Relaxed surfaces of Sr3Al2As4 (C2/c)

Miller indices refer to the conventional cell with roughly a = 13.6 Å, b = 10.5 Å, c = 6.8 Å, beta = 90.6°. A slab's termination, or an adsorbate's site, needn't be the most stable one. Unless it was free, the lattice is the bulk crystal's, which may come from another functional.

A (101) slab (16 Al, 32 As and 24 Sr atoms), relaxed in r2SCAN+rVV10 with the first 36 atoms held:
72
Lattice="10.4423 0 0 0 15.1688 0 0 0 26.0131" pbc="T T F"
Al 3.933 5.654 10.728
Al 1.288 13.239 10.728
As 1.832 4.252 10.829
As 3.389 11.836 10.829
Sr 9.089 4.283 10.948
Sr 6.574 11.867 10.948
As 6.08 4.617 11.39
As 9.584 12.201 11.39
Sr 4.195 2.153 11.492
Sr 1.026 9.737 11.492
As 9.584 7.273 11.595
As 6.08 14.857 11.595
Sr 9.089 0.022 12.036
Sr 6.574 7.607 12.036
As 1.832 0.053 12.155
As 3.389 7.638 12.155
Al 1.288 6.236 12.256
Al 3.933 13.82 12.256
Al 6.509 4.102 13.757
Al 9.154 11.687 13.757
As 8.61 2.7 13.858
As 7.053 10.284 13.858
Sr 1.353 2.731 13.977
Sr 3.868 10.316 13.977
As 4.363 3.065 14.418
As 0.858 10.649 14.418
Sr 6.247 0.601 14.521
Sr 9.416 8.185 14.521
As 0.858 5.721 14.623
As 4.363 13.305 14.623
Sr 3.868 6.055 15.065
Sr 1.353 13.639 15.065
As 7.053 6.086 15.184
As 8.61 13.67 15.184
Al 9.154 4.684 15.285
Al 6.509 12.268 15.285
As 8.624 5.782 7.997
As 7.04 13.366 7.997
Sr 1.306 6.005 8.126
Sr 3.915 13.59 8.126
Sr 6.306 3.653 8.267
As 4.378 6.128 8.266
Sr 9.358 11.237 8.267
As 0.843 13.713 8.266
As 4.364 1.366 8.429
Al 6.622 7.015 8.371
As 0.858 8.95 8.429
Al 9.041 14.6 8.371
Sr 1.382 1.445 9.207
As 8.625 1.609 9.249
Sr 3.839 9.03 9.207
As 7.039 9.194 9.249
Al 6.407 0.297 9.259
Al 9.256 7.881 9.259
As 1.818 1.144 16.764
Sr 9.06 1.308 16.806
Al 4.035 2.457 16.754
As 3.403 8.729 16.764
Sr 6.604 8.892 16.806
Al 1.186 10.041 16.754
As 6.079 1.388 17.584
Al 1.401 3.323 17.642
As 9.585 8.972 17.584
Al 3.82 10.907 17.642
As 9.599 4.21 17.747
Sr 1.085 6.685 17.746
As 6.064 11.794 17.747
Sr 4.136 14.269 17.746
Sr 6.527 4.333 17.887
Sr 9.136 11.917 17.887
As 3.403 4.556 18.016
As 1.819 12.141 18.016

A (100) slab (8 Al, 16 As and 12 Sr atoms), relaxed in r2SCAN+rVV10:
36
Lattice="6.8059 0 0 0 10.4423 0 0 0 28.8995" pbc="T T F"
Sr 5.186 9.464 7.959
As 6.557 7.07 9.245
As 3.283 3.452 9.277
Sr 6.68 3.841 9.389
Sr 3.077 6.511 9.573
As 2.871 9.572 9.71
As 6.335 0.893 9.808
Al 3.918 1.31 10.368
Al 0.58 9.178 10.44
Al 2.936 3.918 11.687
Al 6.265 6.537 11.691
As 0.569 4.398 12.293
As 3.967 6.091 12.411
Sr 0.293 1.368 12.789
Sr 3.719 9.126 12.753
As 3.606 1.799 12.858
As 0.24 8.638 12.86
Sr 1.742 6.286 14.447
Sr 5.176 4.156 14.452
As 6.678 1.804 16.04
As 3.312 8.643 16.041
Sr 3.199 1.317 16.147
Sr 6.625 9.074 16.111
As 2.95 4.352 16.489
As 6.349 6.044 16.607
Al 0.653 3.905 17.208
Al 3.982 6.524 17.213
Al 6.338 1.264 18.459
Al 3 9.132 18.532
As 0.583 9.549 19.091
As 4.046 0.87 19.19
Sr 3.841 3.931 19.326
Sr 0.238 6.602 19.511
As 3.634 6.99 19.622
As 0.361 3.373 19.655
Sr 1.732 0.978 20.94

A (201) slab (24 Al, 48 As and 36 Sr atoms), relaxed in r2SCAN+rVV10 with the first 50 atoms held:
108
Lattice="10.9501 0 0 -0.9921 18.3577 0 0 0 29.7181" pbc="T T F"
Al 3.1 5.723 12.096
Al 8.079 14.902 12.096
Sr 1.847 0.537 12.319
Sr 6.826 9.716 12.319
As 5.3 6.92 12.441
As -0.671 16.099 12.441
Sr 6.108 3.794 12.473
As 9.17 4.821 12.504
Sr 0.137 12.972 12.473
As 3.199 14 12.504
Sr -0.269 7.625 12.627
Sr 4.71 16.803 12.627
Al 9.366 2.325 12.849
Al 3.395 11.504 12.849
As 7.294 1.007 13.151
As 1.323 10.185 13.151
As 1.811 5.934 14.181
As 6.79 15.113 14.181
Al 10.69 4.616 14.482
Al 4.719 13.795 14.482
Sr 3.403 8.495 14.705
Sr 8.382 17.674 14.705
As -0.064 2.119 14.828
As 4.915 11.298 14.828
As 3.806 0.02 14.89
Sr 2.997 3.147 14.859
As 8.785 9.199 14.89
Sr 7.976 12.326 14.859
Sr 7.259 6.403 15.013
Sr 1.288 15.582 15.013
Al 6.005 1.217 15.236
Al 0.034 10.396 15.236
As 5.98 3.672 15.537
As 0.009 12.851 15.537
As 9.81 5.582 16.567
As 3.839 14.76 16.567
Al 9.786 8.037 16.869
Al 3.815 17.216 16.869
Sr 8.532 2.851 17.091
Sr 2.561 12.03 17.091
As 7.006 0.055 17.214
Sr 1.843 6.107 17.245
As 1.035 9.234 17.214
Sr 6.822 15.286 17.245
As 4.905 7.135 17.277
As 9.884 16.314 17.277
Sr 1.438 0.759 17.399
Sr 6.417 9.938 17.399
Al 5.101 4.638 17.622
Al 10.08 13.817 17.622
Sr 10.469 1.469 7.709
As 7.369 11.833 7.934
As 2.285 2.599 7.961
Sr 8.98 14.359 8.086
Sr 3.997 5.311 8.151
As 5.5 7.865 8.236
As -0.398 17.074 8.202
Al 2.385 0.288 8.621
Al 7.087 9.607 8.679
As 6.232 3.462 9.242
As 0.235 12.738 9.343
Al 4.122 2.354 9.777
Al 9.061 11.544 9.764
Sr 1.312 9.964 9.908
Sr 7.453 6.316 10.043
Sr 7.187 0.709 10.086
As 9.033 9.02 10.104
Sr 1.515 15.372 10.08
As 7.101 16.055 10.105
As 3.141 18.164 10.142
As 2.072 6.856 10.155
Sr 5.63 13.113 10.213
Al 4.296 8.09 10.4
Al 9.268 17.236 10.427
Sr 0.66 4.101 10.477
As 10.19 1.36 10.691
As 4.252 10.513 10.729
As 3.178 3.254 11.849
As 8.118 12.473 11.861
As 3.01 3.324 17.836
As 8 12.561 17.89
As 8.48 8.23 18.99
As 2.563 17.363 19.018
Sr 5.062 1.7 19.255
Al 6.421 6.931 19.317
Al 0.455 16.079 19.286
Sr 9.933 10.798 19.49
As 10.527 2.297 19.591
As 6.622 4.389 19.557
As 4.642 11.387 19.617
As 0.626 13.621 19.613
Sr 3.678 14.433 19.641
Sr 8.121 17.764 19.639
Sr 3.194 8.585 19.685
Sr 9.608 5.508 19.82
Al 1.748 3.646 19.906
Al 6.71 12.812 19.995
As 1.599 5.991 20.429
As 6.469 15.283 20.436
Al 6.211 10.075 21.042
Al 0.951 1.077 21.085
As 5.596 7.811 21.486
As -0.39 17.068 21.508
Sr 4.277 5.146 21.598
Sr 9.138 14.288 21.595
As 2.957 2.226 21.742
As 7.898 11.558 21.796
Sr 2.519 17.642 21.991

A (001) slab (16 Al, 32 As and 24 Sr atoms), relaxed in r2SCAN+rVV10 with the first 34 atoms held:
72
Lattice="8.5336 0 0 -4.2443 16.5195 0 0 0 29.0113" pbc="T T F"
Al 2.914 0.626 12.252
As 0.908 6.218 12.3
Al 5.059 8.885 12.252
As 3.053 14.478 12.3
Sr 3.143 4.141 12.545
Sr 5.287 12.401 12.545
As 5.156 1.672 12.637
As -1.233 9.931 12.637
As 5.389 6.485 12.971
As -1 14.744 12.971
Sr 7.402 4.015 13.064
Sr 1.013 12.275 13.064
As 1.102 1.938 13.308
As 3.247 10.198 13.308
Al -0.903 7.531 13.356
Al 1.241 15.79 13.356
Sr 2.694 7.388 14.506
Sr -3.695 15.648 14.506
Al 1.316 2.646 15.655
As -0.164 7.559 15.703
Al 3.46 10.906 15.655
As 1.98 15.819 15.703
Sr 4.776 1.984 15.948
Sr -1.613 10.243 15.948
As 2.891 4.553 16.04
As 5.036 12.812 16.04
As 7.608 3.569 16.374
As 1.22 11.829 16.374
Sr 5.724 6.138 16.467
Sr -0.665 14.398 16.467
As 2.13 0.563 16.711
As 4.275 8.822 16.711
Al 0.651 5.475 16.759
Al 2.795 13.735 16.759
Sr 2.565 7.301 7.672
As -0.137 7.605 8.66
As 1.926 15.864 8.709
Sr 4.909 1.958 9.283
As 2.987 4.712 9.254
Sr -1.535 10.338 9.323
As 5.103 12.86 9.374
Al 1.421 2.873 9.468
Al 3.528 11.134 9.529
Sr -0.625 14.506 9.645
As -0.831 3.651 9.726
As 1.266 11.866 9.749
As 2.189 0.666 9.829
As 4.273 8.815 9.752
Al 0.668 5.668 9.934
Sr 5.891 6.201 9.854
Al 2.812 13.98 9.855
Sr 7.848 0.613 10.943
Sr 1.412 8.964 11.087
Sr 7.879 0.773 17.926
Sr 1.57 8.954 18.076
Al 2.732 0.713 19.067
As 0.861 6.181 19.162
Al 4.813 8.866 19.178
As -1.309 9.857 19.225
Sr 5.174 12.185 19.167
As 5.076 1.643 19.31
Sr 3.054 4.189 19.341
As 3.011 14.498 19.278
Al -1.135 7.477 19.447
Al 1.001 15.8 19.582
Sr 7.338 3.997 19.678
As 5.304 6.408 19.65
Sr 0.982 12.111 19.745
As -1.123 14.706 19.737
As 3.211 10.247 20.317
As 1.058 1.912 20.363
Sr -3.533 15.723 21.323
